Relaxed structures from a DFT study of interstitial H near the interface of Si4O5N2 on Si(001)

They can include metastable forms and reference structures, such as a clean host or a free molecule. Learned potentials proposed many of the starting structures, and made any amorphous part.

A periodic cell (H7N22O54Si154, charge +1), relaxed in r2SCAN:
237
Lattice="11.5491 0 0 0 11.5491 0 -0.5436 -0.5228 28.8671" pbc="T T T"
O 10.922 7.315 0.173
O 0.394 11.347 0.287
O 3.291 11.312 0.305
Si 10.301 11.423 0.519
Si 9.3 3.844 0.587
O 5.125 6.029 0.571
Si 4.551 7.542 0.634
Si 4.933 11.262 0.628
Si 2.194 3.551 0.66
Si 5.199 3.287 0.841
Si 9.475 7.457 1.026
Si 2.261 7.586 1.035
Si 1.84 11.348 1.122
Si 9.562 1.792 1.824
O 5.589 8.094 1.761
Si 5.465 5.253 2.026
Si 1.785 5.518 2.026
Si 9.55 9.588 1.976
Si 5.482 1.459 2.139
Si 1.834 1.822 2.235
Si 9.375 5.519 2.239
Si 5.539 9.666 2.271
Si 1.811 9.426 2.388
Si 7.581 1.72 3.269
Si 11.354 1.858 3.421
Si 7.38 5.613 3.415
Si 11.4 5.556 3.436
Si 7.609 9.656 3.395
Si 3.646 5.559 3.502
Si 11.336 9.458 3.526
Si 3.693 1.721 3.635
Si 3.695 9.558 3.73
Si 7.49 3.655 4.732
Si 7.493 7.612 4.708
Si 7.58 -0.064 4.825
Si 11.352 7.498 4.817
Si 11.362 11.45 4.792
Si 3.698 3.686 4.915
Si 11.376 3.702 4.867
Si 3.696 7.51 4.872
Si 3.644 11.439 5.048
Si 9.403 7.533 6.139
Si 9.475 -0.105 6.198
Si 1.746 3.684 6.238
Si 5.641 3.673 6.216
Si 9.409 3.702 6.163
Si 1.734 7.535 6.188
Si 5.636 7.557 6.186
Si 5.655 11.427 6.225
Si 1.671 11.433 6.254
Si 9.416 5.63 7.541
Si 1.708 9.475 7.536
Si 9.442 9.479 7.512
Si 1.725 1.781 7.612
Si 5.624 1.769 7.595
Si 9.451 1.796 7.572
Si 1.744 5.63 7.579
Si 5.646 5.628 7.553
Si 5.615 9.482 7.553
Si 3.679 1.757 8.922
Si 7.534 1.762 8.945
Si 3.697 5.636 8.916
Si 7.531 5.632 8.95
Si 11.353 5.634 8.925
Si 3.647 9.498 8.872
Si 7.536 9.491 8.91
Si 11.356 9.486 8.904
Si 11.364 1.782 8.957
Si -0.175 -0.158 10.31
Si 3.659 -0.165 10.283
Si 7.523 -0.157 10.319
Si -0.175 3.699 10.293
Si 3.684 3.681 10.261
Si 7.521 3.685 10.276
Si -0.174 7.589 10.272
Si 3.661 7.599 10.253
Si 7.531 7.585 10.28
Si 9.436 3.649 11.617
Si 1.771 3.663 11.635
Si 5.597 3.691 11.629
Si 9.462 7.609 11.628
Si 5.583 7.664 11.608
Si 1.763 -0.166 11.685
Si 5.565 -0.156 11.661
Si 9.455 -0.151 11.681
Si 1.748 7.563 11.653
Si 9.479 5.618 12.842
Si 5.537 5.701 12.847
Si 5.564 1.763 13.014
Si 1.756 5.592 12.962
Si 1.747 1.759 13.058
Si 9.443 1.765 13.054
Si 1.806 9.467 13.076
Si 5.616 9.528 13.109
Si 9.449 9.498 13.072
Si 7.515 5.779 14.044
Si -0.214 5.443 14.248
Si 3.694 5.678 14.309
Si -0.184 1.714 14.438
Si 7.479 1.731 14.38
Si 3.677 1.817 14.434
Si -0.15 9.423 14.393
Si 3.714 9.463 14.525
Si 7.556 9.628 14.512
Si 7.327 3.863 15.289
Si -0.125 7.37 15.525
Si 7.524 7.554 15.592
Si 3.615 3.811 15.746
Si -0.183 -0.235 15.803
Si 3.744 -0.096 15.815
Si -0.264 3.617 15.833
Si 3.733 7.48 15.872
Si 7.621 -0.011 16.053
Si 9.069 3.863 16.746
Si 5.622 4.448 16.805
Si 9.485 7.09 16.768
Si 5.775 6.801 16.949
Si 1.685 6.88 16.921
Si 1.752 0.189 17.011
H 1.733 1.688 17.033
Si 1.704 4.378 17.056
Si 5.586 -0.04 17.315
N 9.286 5.435 17.411
Si 9.679 -0.034 17.463
O 8.309 2.769 17.79
O 1.367 7.831 18.238
O 5.365 10.116 18.227
N 5.658 1.345 18.439
O 6.041 3.958 18.356
N 9.767 7.641 18.416
O 10.25 1.134 18.509
O 6.269 6.975 18.516
O 9.468 10.253 18.472
Si 6.907 2.606 18.611
O 1.985 3.729 18.553
Si 9.697 6.012 18.941
Si 1.851 -0.035 19.34
Si 9.371 8.944 19.412
O 11.13 5.451 19.461
N 3.56 -0.097 19.631
O 3.407 8.676 19.582
Si 4.427 9.945 19.563
Si 1.8 8.38 19.683
Si 4.547 1.325 19.794
N 1.049 1.503 19.948
Si 7.129 7.058 19.884
Si 10.87 1.353 20.006
Si 1.931 3.053 20.025
N 7.792 8.661 20.02
N 1.178 10.005 20.037
O 7.41 2.321 20.119
N 8.482 5.92 20.125
N 3.491 2.536 20.574
O 1.34 7.124 20.703
O 7.556 -0.306 20.817
Si 0.446 5.705 20.81
O 10.356 9.045 20.766
O 5.405 9.703 20.833
O 10.586 0.028 20.888
O 10.154 2.528 20.879
O 1.338 4.311 20.978
H 6.154 6.827 20.952
Si 7.011 9.741 21.074
Si -0.126 10.229 21.121
Si 7.052 1.184 21.238
N 5.371 1.163 21.356
Si 9.011 5.632 21.721
N 10.749 5.852 22.033
H 2.894 0.551 22.099
Si 3.885 1.632 22.07
O 8.637 4.149 22.249
Si 9.266 2.664 22.251
O 8.014 1.643 22.458
O 8.132 6.685 22.585
O 7.327 9.267 22.612
O 0.529 10.443 22.636
Si 7.256 7.814 23.321
O 5.672 7.401 23.371
O 10.211 2.405 23.54
O 3.95 2.068 23.648
H 1.438 4.975 23.669
Si 10.935 6.111 23.717
H 0.877 8.843 23.921
O 10.72 7.724 24.049
Si 1.025 10.993 24.088
N 0.858 5.483 24.326
O 3.245 8.019 24.314
O 2.523 -0.053 24.381
H 7.091 4.368 24.361
O 9.655 5.502 24.504
O 0.052 0.532 24.717
Si 4.747 7.476 24.688
N 0.907 9.317 24.835
Si 3.611 1.068 24.917
N 7.847 7.757 24.938
Si 10.468 1.682 24.953
N 7.118 4.945 25.191
Si 8.384 6.079 25.341
Si 10.803 8.698 25.337
O 4.93 0.272 25.402
O 4.615 6.006 25.384
Si 2.269 8.413 25.546
O 9.841 9.957 25.458
O 9.189 0.928 25.594
N 5.355 8.623 25.815
O 10.974 2.799 25.984
Si 1.351 5.521 25.983
Si 7.041 8.829 26.05
N 7.271 10.548 26.024
O 3.041 1.943 26.145
Si 5.745 5.128 26.194
O 1.85 7.047 26.26
Si 8.885 11.036 26.266
O 2.485 4.452 26.389
O 2.913 9.428 26.589
Si 5.93 -0.078 26.654
O 10.932 7.915 26.717
N 5.104 3.66 26.806
Si 3.411 3.278 27.034
N 0.003 5.254 27.009
N 8.879 6.189 26.958
Si 4.416 9.126 27.16
O 6.494 1.292 27.304
Si -0.398 3.612 27.366
O 6.301 6.038 27.429
Si 10.468 6.508 27.451
O 7.429 8.388 27.567
O 9.22 11.022 27.845
Si 6.086 2.744 27.948
N 5.07 10.548 27.863
Si 7.626 6.807 27.977
O 0.735 2.825 28.186
O 4.275 7.891 28.168
O 9.9 3.619 28.348
O 7.448 3.44 28.468
H 1.204 7.309 28.544
N 3.193 2.98 28.738

A periodic cell (H7N22O54Si154, charge +1), relaxed in r2SCAN:
237
Lattice="11.5491 0 0 0 11.5491 0 -0.5436 -0.5228 28.8671" pbc="T T T"
O 10.893 7.32 0.122
O 0.388 11.339 0.29
O 3.294 11.313 0.318
Si 10.295 11.421 0.519
Si 9.296 3.826 0.564
O 5.14 6.016 0.581
Si 4.935 11.246 0.637
Si 2.202 3.536 0.668
Si 4.557 7.525 0.65
Si 5.199 3.274 0.832
Si 9.462 7.45 1.009
Si 2.262 7.575 1.029
Si 1.838 11.341 1.121
Si 9.556 1.786 1.824
O 5.558 8.068 1.815
Si 5.471 5.233 2.031
Si 1.792 5.508 2.026
Si 9.546 9.579 1.968
Si 5.484 1.449 2.14
Si 1.835 1.811 2.241
Si 9.388 5.507 2.216
Si 5.53 9.653 2.286
Si 1.811 9.416 2.384
Si 7.58 1.712 3.271
Si 11.351 1.853 3.419
Si 11.404 5.547 3.43
Si 7.394 5.598 3.406
Si 7.609 9.644 3.394
Si 3.651 5.55 3.505
Si 11.333 9.448 3.519
Si 3.696 1.714 3.637
Si 3.686 9.555 3.739
Si 7.495 3.646 4.732
Si 7.497 7.599 4.702
Si 7.58 -0.075 4.823
Si 11.352 7.489 4.813
Si 11.359 11.441 4.787
Si 3.698 3.678 4.916
Si 11.375 3.696 4.865
Si 3.696 7.503 4.873
Si 3.641 11.436 5.054
Si 9.404 7.525 6.136
Si 9.475 -0.113 6.196
Si 1.745 3.678 6.238
Si 5.643 3.668 6.214
Si 9.41 3.695 6.164
Si 1.733 7.527 6.186
Si 5.639 7.548 6.182
Si 5.656 11.419 6.224
Si 1.666 11.429 6.254
Si 9.416 5.624 7.541
Si 1.707 9.468 7.534
Si 9.443 9.471 7.51
Si 1.722 1.776 7.612
Si 5.625 1.763 7.592
Si 9.452 1.788 7.571
Si 1.743 5.624 7.579
Si 5.647 5.621 7.552
Si 5.617 9.474 7.551
Si 3.679 1.751 8.919
Si 7.535 1.757 8.943
Si 3.697 5.63 8.915
Si 7.531 5.627 8.949
Si 11.352 5.628 8.925
Si 3.647 9.492 8.868
Si 7.537 9.485 8.908
Si 11.356 9.481 8.902
Si 11.363 1.777 8.957
Si -0.176 -0.164 10.309
Si 3.659 -0.17 10.279
Si 7.523 -0.163 10.317
Si -0.176 3.694 10.293
Si 3.684 3.675 10.259
Si 7.521 3.68 10.275
Si -0.174 7.584 10.271
Si 3.66 7.594 10.252
Si 7.531 7.58 10.279
Si 9.436 3.645 11.616
Si 1.77 3.658 11.633
Si 5.597 3.685 11.627
Si 9.462 7.606 11.627
Si 5.583 7.66 11.607
Si 1.763 -0.17 11.682
Si 5.564 -0.161 11.657
Si 9.455 -0.155 11.679
Si 1.747 7.56 11.652
Si 9.479 5.614 12.841
Si 5.537 5.696 12.845
Si 5.564 1.757 13.012
Si 1.756 5.587 12.959
Si 1.746 1.755 13.056
Si 9.442 1.761 13.052
Si 1.804 9.464 13.075
Si 5.615 9.525 13.107
Si 9.448 9.495 13.072
Si 7.515 5.775 14.041
Si -0.214 5.44 14.245
Si 3.694 5.674 14.305
Si -0.185 1.712 14.436
Si 7.48 1.725 14.379
Si 3.676 1.814 14.431
Si -0.152 9.423 14.395
Si 3.713 9.463 14.522
Si 7.556 9.627 14.511
Si 7.325 3.858 15.285
Si -0.125 7.368 15.522
Si 7.523 7.553 15.587
Si 3.616 3.808 15.743
Si -0.186 -0.234 15.808
Si 3.744 -0.098 15.813
Si -0.263 3.615 15.832
Si 3.732 7.478 15.866
Si 7.623 -0.014 16.056
Si 9.067 3.859 16.742
Si 5.623 4.447 16.802
Si 9.483 7.089 16.761
Si 5.772 6.8 16.942
Si 1.685 6.878 16.918
Si 1.752 0.189 17.009
H 1.734 1.688 17.034
Si 1.706 4.374 17.053
Si 5.587 -0.039 17.311
N 9.277 5.433 17.404
Si 9.682 -0.035 17.476
O 8.312 2.767 17.791
O 1.37 7.83 18.236
O 5.37 10.115 18.222
N 5.66 1.346 18.437
O 6.044 3.959 18.354
N 9.766 7.637 18.413
O 10.242 1.119 18.543
O 6.261 6.984 18.511
O 9.484 10.247 18.484
Si 6.907 2.606 18.61
O 1.988 3.728 18.551
Si 9.687 6.008 18.932
Si 1.851 -0.035 19.337
Si 9.374 8.936 19.414
O 11.118 5.442 19.454
N 3.561 -0.097 19.62
O 3.414 8.673 19.577
Si 4.43 9.946 19.557
Si 1.808 8.383 19.677
Si 4.547 1.325 19.792
N 1.05 1.502 19.948
Si 7.119 7.069 19.878
Si 10.874 1.343 20.033
Si 1.935 3.047 20.021
N 7.794 8.665 20.02
N 1.183 10.004 20.039
O 7.405 2.328 20.121
N 8.473 5.927 20.119
N 3.489 2.53 20.575
O 1.337 7.121 20.695
O 7.565 -0.3 20.82
Si 0.453 5.7 20.785
O 10.361 9.028 20.776
O 5.408 9.708 20.826
O 10.628 0.025 20.943
O 10.149 2.52 20.895
H 6.147 6.837 20.948
O 1.337 4.312 20.969
Si 7.012 9.749 21.073
Si -0.107 10.206 21.14
Si 7.046 1.188 21.239
N 5.367 1.155 21.353
Si 8.992 5.647 21.712
N 10.75 5.873 22.018
H 2.89 0.52 22.078
Si 3.874 1.608 22.071
Si 9.254 2.674 22.261
O 8.639 4.17 22.253
O 7.999 1.658 22.462
O 8.12 6.696 22.585
O 7.324 9.269 22.608
O 0.478 10.229 22.685
H 11.052 8.359 23.152
Si 7.223 7.82 23.323
O 5.638 7.426 23.372
O 3.93 2.035 23.646
O 10.177 2.46 23.563
H 1.606 5.279 23.679
Si 10.97 6.061 23.689
O 10.744 7.837 23.917
Si 0.998 10.864 24.14
H 7.041 4.418 24.288
N 0.871 5.503 24.341
O 3.203 8.054 24.344
O 2.491 -0.084 24.355
O 9.691 5.618 24.534
O 0.007 0.501 24.57
Si 4.701 7.498 24.692
Si 3.563 1.032 24.912
Si 10.48 1.653 24.924
N 7.837 7.762 24.928
N 7.097 4.954 25.143
N 0.867 9.445 25.116
O 4.586 6.003 25.349
Si 8.348 6.098 25.339
O 4.887 0.253 25.421
Si 10.886 8.813 25.39
O 9.77 9.935 25.464
O 9.19 0.929 25.589
Si 2.203 8.476 25.572
N 5.36 8.608 25.825
O 11.038 2.733 25.972
Si 1.349 5.544 26.022
Si 7.039 8.832 26.049
N 7.25 10.553 26.028
O 3.008 1.941 26.129
Si 5.716 5.126 26.157
O 1.841 7.065 26.284
Si 8.859 11.049 26.27
O 2.477 4.462 26.409
O 10.849 7.765 26.563
O 2.949 9.405 26.639
Si 5.905 -0.082 26.66
N 5.091 3.655 26.783
Si 3.399 3.266 27.023
N -0.018 5.206 27
N 8.818 6.115 26.962
Si 4.438 9.103 27.182
O 6.483 1.294 27.291
Si -0.388 3.555 27.351
O 6.261 6.036 27.397
Si 10.412 6.432 27.416
O 7.444 8.37 27.557
O 9.21 11.03 27.847
Si 6.076 2.746 27.932
N 5.088 10.534 27.886
Si 7.587 6.782 27.973
O 0.733 2.795 28.207
O 4.335 7.878 28.206
O 9.881 3.549 28.297
O 7.431 3.446 28.465
H 1.184 7.296 28.545
N 3.193 2.969 28.732

A periodic cell (H7N22O54Si154, charge +1), relaxed in r2SCAN:
237
Lattice="11.5491 0 0 0 11.5491 0 -0.5436 -0.5228 28.8671" pbc="T T T"
O 10.925 7.334 0.162
O 0.396 11.343 0.286
O 3.304 11.311 0.299
Si 10.303 11.423 0.496
Si 2.215 3.535 0.641
Si 9.303 3.841 0.605
O 5.137 6.024 0.571
Si 4.564 7.538 0.634
Si 4.947 11.252 0.598
Si 5.223 3.277 0.823
Si 9.483 7.453 1.016
Si 2.268 7.588 1.018
Si 1.848 11.34 1.105
Si 9.566 1.782 1.822
O 5.559 8.072 1.811
Si 5.472 5.243 2.02
Si 1.795 5.512 2.003
Si 9.553 9.586 1.961
Si 5.494 1.447 2.125
Si 1.845 1.813 2.223
Si 9.369 5.522 2.244
Si 5.541 9.662 2.263
Si 1.821 9.422 2.378
Si 7.587 1.713 3.263
Si 11.363 1.852 3.41
Si 11.409 5.549 3.42
Si 7.379 5.613 3.418
Si 7.615 9.652 3.383
Si 3.649 5.554 3.491
Si 11.341 9.454 3.511
Si 3.704 1.717 3.621
Si 3.699 9.565 3.726
Si 7.496 3.649 4.726
Si 7.494 7.613 4.704
Si 7.584 -0.071 4.817
Si 11.359 7.492 4.802
Si 11.368 11.443 4.781
Si 3.703 3.681 4.904
Si 11.384 3.697 4.855
Si 3.702 7.509 4.859
Si 3.649 11.442 5.044
Si 9.41 7.527 6.127
Si 9.481 -0.111 6.187
Si 1.751 3.678 6.229
Si 5.646 3.668 6.208
Si 9.416 3.696 6.153
Si 1.739 7.529 6.175
Si 5.638 7.554 6.18
Si 1.674 11.429 6.246
Si 5.661 11.422 6.219
Si 5.652 5.622 7.545
Si 9.422 5.624 7.531
Si 1.712 9.469 7.526
Si 5.618 9.477 7.548
Si 9.448 9.472 7.501
Si 1.728 1.776 7.604
Si 5.629 1.764 7.587
Si 9.456 1.789 7.562
Si 1.749 5.624 7.568
Si 3.683 1.749 8.913
Si 7.54 1.755 8.936
Si 11.367 1.775 8.949
Si 3.701 5.629 8.906
Si 7.538 5.625 8.941
Si 11.357 5.626 8.917
Si 3.649 9.492 8.863
Si 7.543 9.483 8.901
Si 11.36 9.479 8.895
Si 3.663 7.592 10.243
Si -0.172 -0.166 10.302
Si 3.661 -0.172 10.274
Si 7.529 -0.165 10.311
Si -0.172 3.69 10.287
Si 3.687 3.673 10.251
Si 7.528 3.677 10.269
Si -0.171 7.582 10.265
Si 7.538 7.577 10.273
Si 5.568 -0.166 11.649
Si 9.441 3.637 11.615
Si 1.775 3.653 11.626
Si 5.601 3.682 11.617
Si 1.752 7.554 11.645
Si 9.468 7.601 11.625
Si 5.587 7.657 11.596
Si 1.766 -0.176 11.676
Si 9.46 -0.161 11.676
Si 9.486 5.607 12.839
Si 5.54 5.693 12.833
Si 1.749 1.749 13.05
Si 5.568 1.754 13
Si 1.759 5.582 12.952
Si 9.447 1.751 13.055
Si 1.808 9.458 13.068
Si 5.62 9.519 13.097
Si 9.454 9.491 13.072
Si 7.515 5.773 14.03
Si -0.206 5.431 14.244
Si 3.699 5.669 14.295
Si -0.175 1.702 14.439
Si 7.476 1.72 14.375
Si 3.682 1.809 14.421
Si -0.142 9.412 14.393
Si 3.72 9.448 14.513
Si 7.555 9.618 14.507
Si 7.326 3.857 15.274
Si -0.119 7.357 15.523
Si 7.526 7.543 15.583
Si 3.617 3.801 15.732
Si -0.169 -0.248 15.809
Si 3.754 -0.108 15.798
Si -0.255 3.605 15.835
Si 3.738 7.467 15.863
Si 7.618 -0.021 16.056
Si 9.07 3.857 16.727
Si 5.621 4.436 16.791
Si 9.486 7.079 16.757
Si 5.777 6.787 16.94
Si 1.693 6.87 16.918
Si 1.777 0.182 17.01
H 1.755 1.679 17.044
Si 1.719 4.369 17.055
Si 5.572 -0.066 17.32
N 9.283 5.424 17.404
Si 9.679 -0.038 17.454
O 8.29 2.747 17.75
O 1.387 7.824 18.235
O 5.304 10.115 18.256
O 6.021 3.926 18.352
N 9.765 7.635 18.403
O 10.246 1.144 18.494
N 5.636 1.314 18.479
O 6.262 6.957 18.509
O 9.454 10.254 18.467
Si 6.903 2.587 18.588
O 2.041 3.718 18.558
Si 9.694 6.006 18.933
Si 1.842 -0.054 19.339
Si 9.36 8.936 19.398
O 11.126 5.441 19.455
O 3.396 8.662 19.634
Si 4.413 9.921 19.617
Si 1.784 8.369 19.689
N 3.538 -0.113 19.77
Si 4.545 1.267 19.829
N 1.057 1.506 19.915
Si 7.125 7.041 19.878
Si 10.871 1.36 19.987
Si 1.886 3.066 20.026
N 7.777 8.651 20.003
N 1.151 9.996 20.013
O 7.463 2.301 20.079
N 8.481 5.916 20.114
N 3.474 2.546 20.626
O 1.328 7.115 20.701
O 7.554 -0.331 20.803
Si 0.42 5.71 20.819
O 10.335 9.045 20.753
O 10.576 0.032 20.852
O 10.197 2.545 20.879
H 6.142 6.813 20.939
O 5.411 9.716 20.87
O 1.329 4.314 20.972
Si 7.023 9.709 21.092
Si -0.148 10.223 21.115
Si 7.166 1.176 21.21
N 5.459 1.253 21.378
Si 9.015 5.646 21.719
N 10.743 5.865 22.033
Si 4.23 2.113 22.066
O 8.617 4.154 22.208
Si 9.313 2.705 22.257
O 8.088 1.636 22.436
H 1.215 1.314 22.528
O 8.11 6.679 22.562
O 7.352 9.255 22.619
O 0.508 10.466 22.614
Si 7.258 7.798 23.339
O 5.673 7.405 23.356
Si 1.077 0.21 23.493
O 3.954 2.156 23.61
O 10.204 2.497 23.57
H 1.641 5.649 23.713
Si 10.925 6.202 23.728
H 1.013 9.233 23.927
O 10.578 7.786 23.967
O 2.572 0.046 24.161
O 3.253 7.961 24.327
H 7.159 4.306 24.385
N 0.86 5.611 24.361
O 9.681 5.495 24.498
O 0.084 0.65 24.678
Si 4.752 7.46 24.689
Si 3.63 1.046 24.886
N 7.838 7.716 24.944
N 0.925 9.185 24.935
Si 10.456 1.724 24.97
N 7.158 4.905 25.196
O 4.966 0.274 25.331
O 4.658 5.967 25.348
Si 8.411 6.06 25.348
Si 10.887 8.716 25.279
O 9.84 9.924 25.462
O 9.187 0.912 25.554
Si 2.246 8.375 25.56
N 5.382 8.597 25.813
O 10.887 2.831 26.036
Si 1.375 5.548 26.023
Si 7.063 8.81 26.049
N 7.288 10.53 26.007
O 3.074 1.925 26.102
Si 5.773 5.106 26.18
Si 8.915 11.012 26.237
O 2.474 4.403 26.356
O 2.014 6.99 26.378
Si 5.949 -0.095 26.621
O 2.953 9.39 26.59
O 10.934 7.865 26.652
N 5.12 3.64 26.786
Si 3.423 3.265 27.011
N 0.025 5.253 27.035
N 8.889 6.153 26.968
Si 4.436 9.105 27.148
O 6.498 1.283 27.263
Si -0.39 3.628 27.403
O 6.312 6.016 27.422
Si 10.479 6.515 27.436
O 7.452 8.371 27.567
O 9.219 -0.503 27.831
N 5.081 10.552 27.834
Si 6.111 2.728 27.926
Si 7.637 6.787 27.97
O 0.757 2.801 28.169
O 4.361 7.903 28.206
O 7.489 3.406 28.432
O 9.96 3.659 28.451
H 1.188 7.336 28.544
N 3.215 2.959 28.717

A periodic cell (H7N22O54Si154, net moment 1 μB), relaxed in r2SCAN:
237
Lattice="11.5491 0 0 0 11.5491 0 -0.5436 -0.5228 28.8671" pbc="T T T"
O 10.893 7.323 0.12
O 0.396 11.336 0.267
O 3.295 11.313 0.304
Si 10.304 11.424 0.519
Si 9.295 3.825 0.562
O 5.141 6.017 0.575
Si 4.556 7.525 0.645
Si 4.934 11.25 0.638
Si 2.205 3.539 0.67
Si 5.2 3.275 0.834
Si 9.462 7.455 1.014
Si 2.263 7.575 1.029
Si 1.84 11.341 1.113
Si 9.557 1.784 1.818
O 5.566 8.075 1.795
Si 5.473 5.234 2.029
Si 1.791 5.508 2.025
Si 9.547 9.585 1.966
Si 5.486 1.449 2.135
Si 1.834 1.811 2.234
Si 9.388 5.506 2.212
Si 5.534 9.656 2.282
Si 1.813 9.419 2.38
Si 7.581 1.715 3.261
Si 11.352 1.852 3.413
Si 7.394 5.6 3.402
Si 11.403 5.551 3.426
Si 7.612 9.645 3.391
Si 3.652 5.552 3.501
Si 11.336 9.45 3.518
Si 3.696 1.717 3.629
Si 3.689 9.556 3.734
Si 7.49 3.647 4.73
Si 7.5 7.6 4.704
Si 7.583 -0.072 4.819
Si 11.351 7.491 4.815
Si 11.361 11.442 4.787
Si 3.696 3.68 4.913
Si 11.373 3.697 4.86
Si 3.695 7.505 4.874
Si 3.645 11.438 5.048
Si 9.405 7.526 6.139
Si 9.475 -0.113 6.195
Si 1.742 3.681 6.234
Si 5.641 3.673 6.214
Si 9.408 3.697 6.16
Si 1.732 7.529 6.186
Si 5.64 7.55 6.181
Si 5.658 11.421 6.221
Si 1.67 11.427 6.252
Si 5.642 5.623 7.549
Si 9.418 5.624 7.537
Si 1.709 9.469 7.534
Si 5.616 9.477 7.547
Si 9.442 9.473 7.507
Si 1.723 1.778 7.607
Si 5.623 1.766 7.588
Si 9.451 1.79 7.566
Si 1.741 5.624 7.575
Si 3.678 1.753 8.916
Si 7.534 1.759 8.939
Si 3.694 5.634 8.915
Si 7.53 5.63 8.944
Si 11.352 5.629 8.924
Si 3.648 9.492 8.87
Si 7.537 9.488 8.907
Si 11.355 9.483 8.902
Si 11.362 1.778 8.953
Si -0.179 -0.16 10.309
Si 3.657 -0.168 10.28
Si 7.52 -0.161 10.316
Si -0.174 3.694 10.292
Si 3.682 3.677 10.258
Si 7.519 3.682 10.271
Si -0.176 7.586 10.271
Si 3.658 7.594 10.256
Si 7.53 7.582 10.277
Si 9.435 3.646 11.612
Si 1.77 3.659 11.632
Si 5.596 3.688 11.623
Si 1.746 7.562 11.649
Si 9.461 7.61 11.623
Si 5.583 7.661 11.605
Si 1.76 -0.167 11.68
Si 5.562 -0.158 11.655
Si 9.452 -0.151 11.678
Si 9.479 5.618 12.836
Si 5.537 5.697 12.842
Si 5.561 1.76 13.009
Si 1.754 5.591 12.956
Si 1.746 1.757 13.056
Si 9.439 1.764 13.052
Si 1.801 9.467 13.07
Si 5.613 9.528 13.104
Si 9.445 9.498 13.07
Si 7.514 5.776 14.041
Si -0.215 5.446 14.245
Si 3.693 5.678 14.304
Si -0.188 1.717 14.437
Si 7.476 1.73 14.379
Si 3.676 1.818 14.432
Si -0.154 9.427 14.393
Si 3.709 9.466 14.52
Si 7.553 9.629 14.513
Si 7.322 3.862 15.288
Si -0.128 7.373 15.522
Si 7.518 7.553 15.587
Si 3.614 3.811 15.743
Si -0.191 -0.23 15.806
Si 3.742 -0.095 15.811
Si -0.264 3.622 15.83
Si 3.727 7.483 15.866
Si 7.622 -0.013 16.053
Si 9.067 3.864 16.739
Si 5.62 4.452 16.802
Si 9.48 7.096 16.756
Si 5.768 6.801 16.939
Si 1.682 6.881 16.914
Si 1.748 0.195 17.005
H 1.724 1.692 17.046
Si 1.703 4.382 17.047
Si 5.587 -0.037 17.306
N 9.274 5.439 17.405
Si 9.679 -0.029 17.472
O 8.314 2.776 17.799
O 1.367 7.835 18.237
O 5.371 10.121 18.227
N 5.66 1.348 18.439
O 6.039 3.963 18.358
N 9.764 7.642 18.414
O 10.239 1.124 18.547
O 6.258 6.99 18.513
O 9.486 10.257 18.491
Si 6.905 2.612 18.608
O 1.985 3.736 18.55
Si 9.686 6.014 18.928
Si 1.849 -0.03 19.331
Si 9.374 8.942 19.412
O 11.115 5.446 19.456
N 3.558 -0.093 19.623
O 3.412 8.678 19.583
Si 4.428 9.952 19.557
Si 1.806 8.387 19.674
Si 4.546 1.328 19.789
N 1.049 1.508 19.95
Si 7.119 7.074 19.875
Si 10.873 1.348 20.032
Si 1.933 3.052 20.016
N 7.793 8.671 20.021
N 1.181 10.008 20.038
O 7.401 2.334 20.122
N 8.472 5.932 20.118
N 3.488 2.535 20.573
O 1.336 7.125 20.697
O 7.563 -0.295 20.824
Si 0.452 5.704 20.783
O 10.359 9.034 20.779
O 5.406 9.713 20.829
O 10.628 0.032 20.948
O 10.147 2.525 20.896
H 6.15 6.842 20.949
O 1.336 4.317 20.97
Si 7.01 9.753 21.072
Si -0.108 10.211 21.139
Si 7.043 1.194 21.238
N 5.364 1.158 21.353
Si 8.992 5.652 21.71
N 10.75 5.877 22.018
H 2.885 0.526 22.076
Si 3.87 1.612 22.067
Si 9.251 2.678 22.26
O 8.639 4.175 22.253
O 7.995 1.664 22.462
O 8.121 6.7 22.585
O 7.322 9.274 22.609
O 0.478 10.234 22.684
H 11.052 8.363 23.149
Si 7.223 7.824 23.321
O 5.639 7.428 23.37
O 3.928 2.039 23.643
O 10.174 2.463 23.562
H 1.608 5.294 23.677
Si 10.969 6.064 23.688
O 10.744 7.841 23.915
Si 0.998 10.868 24.138
H 7.044 4.42 24.287
N 0.87 5.506 24.339
O 3.204 8.055 24.339
O 2.49 -0.08 24.353
O 9.69 5.621 24.532
O 0.007 0.506 24.567
Si 4.702 7.501 24.691
Si 3.563 1.036 24.91
Si 10.48 1.657 24.924
N 7.837 7.766 24.926
N 7.098 4.958 25.14
N 0.867 9.447 25.113
O 4.587 6.005 25.346
Si 8.348 6.102 25.339
O 4.888 0.256 25.416
Si 10.886 8.816 25.389
O 9.771 9.94 25.459
O 9.191 0.931 25.587
Si 2.204 8.479 25.567
N 5.36 8.613 25.821
O 11.039 2.738 25.968
Si 1.349 5.546 26.021
Si 7.038 8.835 26.047
N 7.25 10.556 26.023
O 3.007 1.947 26.124
Si 5.718 5.128 26.157
O 1.842 7.068 26.278
Si 8.859 11.052 26.271
O 2.479 4.466 26.403
O 10.85 7.768 26.56
O 2.951 9.412 26.63
Si 5.904 -0.079 26.658
N 5.092 3.657 26.779
Si 3.4 3.27 27.024
N -0.019 5.209 26.996
N 8.819 6.121 26.96
Si 4.437 9.106 27.18
O 6.483 1.298 27.282
Si -0.386 3.558 27.352
O 6.264 6.042 27.392
Si 10.413 6.436 27.417
O 7.444 8.373 27.553
O 9.213 11.029 27.843
Si 6.075 2.748 27.933
N 5.089 10.535 27.881
Si 7.589 6.786 27.976
O 0.74 2.803 28.2
O 4.327 7.873 28.192
O 9.88 3.549 28.29
O 7.435 3.449 28.451
H 1.185 7.299 28.545
N 3.195 2.971 28.727
